Relaxed structures: P63/mmc ScTe(10-10) on I4/mcm TlSe(100)

2 cells of ScTe(10-10) on 2 of TlSe(100), with [1-210] along [010]; the film is strained by +2.6% and −2.5% in the plane and −0.4% along its normal. The learned potential PET-MAD placed the film on the substrate, for up to three pairs of terminations. DFT then relaxed up to 6 Å on each side of the interface, with the rest of the substrate held and the rest of the film rigid, and the same atoms of each slab alone.

The interface (32 Sc, 48 Se, 32 Te and 48 Tl atoms), relaxed in r2SCAN+rVV10:
160
Lattice="0 8.0426 0 -14.0779 0 0 0 0 53.76" pbc="T T F"
Se -7.042 1.507 7.024
Se -0.003 1.507 7.024
Se -10.564 6.55 7.012
Se -3.526 6.55 7.012
Tl -12.319 0.009 8.316
Tl -5.28 0.009 8.316
Tl -8.802 8.041 8.31
Tl -1.763 8.041 8.31
Tl -12.326 4.028 8.564
Tl -8.808 4.016 8.561
Tl -5.287 4.028 8.564
Tl -1.769 4.016 8.561
Se -10.557 1.444 9.819
Se -3.518 1.444 9.819
Se -7.041 6.605 9.816
Se -0.001 6.605 9.816
Se -7.039 2.584 11.017
Se 0 2.584 11.017
Se -10.558 5.459 11.018
Se -3.519 5.459 11.018
Tl -12.318 0 12.46
Tl -8.799 0 12.46
Tl -5.279 0 12.46
Tl -1.76 0 12.46
Tl -12.318 4.021 12.46
Tl -8.799 4.021 12.46
Tl -5.279 4.021 12.46
Tl -1.76 4.021 12.46
Se -10.559 2.576 13.906
Se -3.519 2.576 13.906
Se -7.039 5.467 13.906
Se 0 5.467 13.906
Se -7.039 1.446 15.036
Se 0 1.446 15.036
Se -10.559 6.597 15.036
Se -3.519 6.597 15.036
Tl -12.318 0 16.482
Tl -8.799 0 16.482
Tl -5.279 0 16.482
Tl -1.76 0 16.482
Tl -12.318 4.021 16.482
Tl -8.799 4.021 16.482
Tl -5.279 4.021 16.482
Tl -1.76 4.021 16.482
Se -10.559 1.446 17.927
Se -3.519 1.446 17.927
Se -7.039 6.597 17.927
Se 0 6.597 17.927
Se -7.039 2.576 19.057
Se 0 2.576 19.057
Se -10.559 5.467 19.057
Se -3.519 5.467 19.057
Tl -12.318 0 20.503
Tl -8.799 0 20.503
Tl -5.279 0 20.503
Tl -1.76 0 20.503
Tl -12.318 4.021 20.503
Tl -8.799 4.021 20.503
Tl -5.279 4.021 20.503
Tl -1.76 4.021 20.503
Se -10.559 2.576 21.948
Se -3.519 2.576 21.948
Se -7.039 5.467 21.948
Se 0 5.467 21.948
Se -7.039 1.446 23.078
Se 0 1.446 23.078
Se -10.559 6.597 23.078
Se -3.519 6.597 23.078
Tl -12.318 0 24.524
Tl -8.799 0 24.524
Tl -5.279 0 24.524
Tl -1.76 0 24.524
Tl -12.318 4.021 24.524
Tl -8.799 4.021 24.524
Tl -5.279 4.021 24.524
Tl -1.76 4.021 24.524
Se -3.52 1.483 25.927
Se -14.075 6.52 25.9
Se -7.03 6.625 25.987
Se -10.565 1.357 26.076
Se -0.072 2.56 26.831
Se -3.625 5.517 26.895
Se -10.421 5.098 27.197
Se -6.791 2.539 27.355
Tl -1.597 0.511 28.32
Tl -12.118 7.449 28.266
Tl -1.2 4.901 28.45
Tl -4.965 7.942 28.426
Tl -12.188 3.07 28.549
Tl -8.557 8.015 28.545
Tl -4.998 4.115 28.635
Tl -8.504 4.114 28.777
Se -3.103 2.68 30.126
Se -6.689 5.642 30.077
Se -9.164 2.381 30.79
Se -10.626 6.312 30.781
Sc -11.13 3.857 31.175
Te -0.087 0.446 31.473
Te -14.013 4.545 31.66
Sc -1.885 2.527 32.331
Sc -12.26 6.685 32.692
Sc -1.682 6.555 32.852
Te -3.663 0.521 33.689
Te -3.649 4.555 33.679
Te -10.583 0.614 33.881
Te -10.633 4.546 34.007
Te -0.118 2.534 35.008
Sc -5.099 2.559 35.192
Sc -5.124 6.55 35.184
Te -0.038 6.574 35.15
Sc -9.056 2.52 35.292
Sc -9.06 6.621 35.253
Te -7.07 0.536 36.206
Sc -1.929 0.573 36.174
Sc -1.929 4.511 36.165
Te -7.098 4.564 36.197
Sc -12.334 0.621 36.254
Sc -12.375 4.454 36.315
Te -10.667 2.533 37.54
Te -3.562 2.55 37.495
Te -10.724 6.558 37.482
Te -3.54 6.569 37.468
Sc -8.953 0.517 38.65
Te -0.093 0.53 38.608
Sc -8.953 4.538 38.65
Te -0.093 4.552 38.608
Sc -5.314 0.548 38.651
Sc -5.314 4.57 38.651
Sc -1.914 2.527 39.805
Sc -12.353 2.558 39.808
Sc -1.914 6.548 39.805
Sc -12.353 6.579 39.808
Te -7.132 2.546 39.851
Te -7.132 6.567 39.851
Te -10.632 0.541 40.909
Te -3.636 0.523 40.91
Te -3.636 4.545 40.91
Te -10.632 4.562 40.909
Sc -9.103 2.546 42.256
Sc -5.166 2.537 42.262
Te -0.099 2.543 42.279
Sc -9.103 6.567 42.256
Sc -5.166 6.559 42.262
Te -0.099 6.564 42.279
Te -7.137 0.531 43.128
Te -7.137 4.552 43.128
Sc -12.207 0.534 43.169
Sc -2.07 0.532 43.178
Sc -12.207 4.556 43.169
Sc -2.07 4.553 43.178
Te -10.827 2.545 44.736
Te -3.448 2.543 44.743
Te -10.827 6.566 44.736
Te -3.448 6.565 44.743
Sc -8.799 0.535 45.372
Sc -5.477 0.534 45.376
Sc -8.799 4.556 45.372
Sc -5.477 4.555 45.376
Te -7.139 2.546 46.76
Te -7.139 6.567 46.76

The strained slab of P63/mmc ScTe(10-10) alone (32 Sc and 32 Te atoms), relaxed in r2SCAN+rVV10:
64
Lattice="0 8.0426 0 -14.0779 0 0 0 0 28.8" pbc="T T F"
Te -0.106 0.523 6.854
Te -0.106 4.544 6.855
Sc -12.513 2.531 8.213
Sc -1.774 2.534 8.213
Sc -12.513 6.555 8.214
Sc -1.774 6.555 8.212
Te -10.478 0.522 8.832
Te -3.805 0.523 8.838
Te -10.48 4.543 8.831
Te -3.805 4.545 8.84
Sc -9.154 2.534 10.404
Sc -5.137 2.533 10.406
Sc -9.154 6.552 10.404
Sc -5.138 6.556 10.406
Te -0.106 2.532 10.458
Te -0.106 6.553 10.458
Sc -12.229 0.518 11.312
Sc -2.056 0.524 11.322
Sc -12.229 4.54 11.313
Sc -2.055 4.545 11.323
Te -7.146 0.522 11.381
Te -7.145 4.543 11.382
Te -10.709 2.524 12.687
Te -3.583 2.54 12.688
Te -10.709 6.546 12.687
Te -3.583 6.561 12.688
Sc -8.964 0.506 13.832
Sc -5.324 0.538 13.833
Te -0.104 0.52 13.79
Sc -8.964 4.527 13.832
Te -0.104 4.541 13.79
Sc -5.324 4.559 13.833
Sc -12.364 2.547 14.99
Te -7.143 2.535 15.033
Sc -1.925 2.516 14.987
Sc -1.925 6.537 14.987
Sc -12.364 6.569 14.99
Te -7.143 6.556 15.033
Te -10.643 0.53 16.091
Te -3.647 0.513 16.093
Te -3.647 4.534 16.093
Te -10.643 4.552 16.091
Sc -9.114 2.535 17.438
Sc -5.177 2.526 17.444
Sc -5.177 6.548 17.444
Sc -9.114 6.556 17.438
Te -0.11 2.532 17.46
Te -0.11 6.553 17.46
Te -7.148 0.52 18.31
Te -7.148 4.542 18.31
Sc -12.218 0.524 18.351
Sc -2.081 0.521 18.36
Sc -12.218 4.545 18.351
Sc -2.081 4.543 18.36
Te -10.838 2.534 19.918
Te -3.459 2.533 19.925
Te -10.838 6.555 19.918
Te -3.459 6.554 19.925
Sc -8.81 0.524 20.554
Sc -5.488 0.523 20.558
Sc -8.81 4.545 20.554
Sc -5.488 4.545 20.558
Te -7.15 2.535 21.942
Te -7.15 6.556 21.942
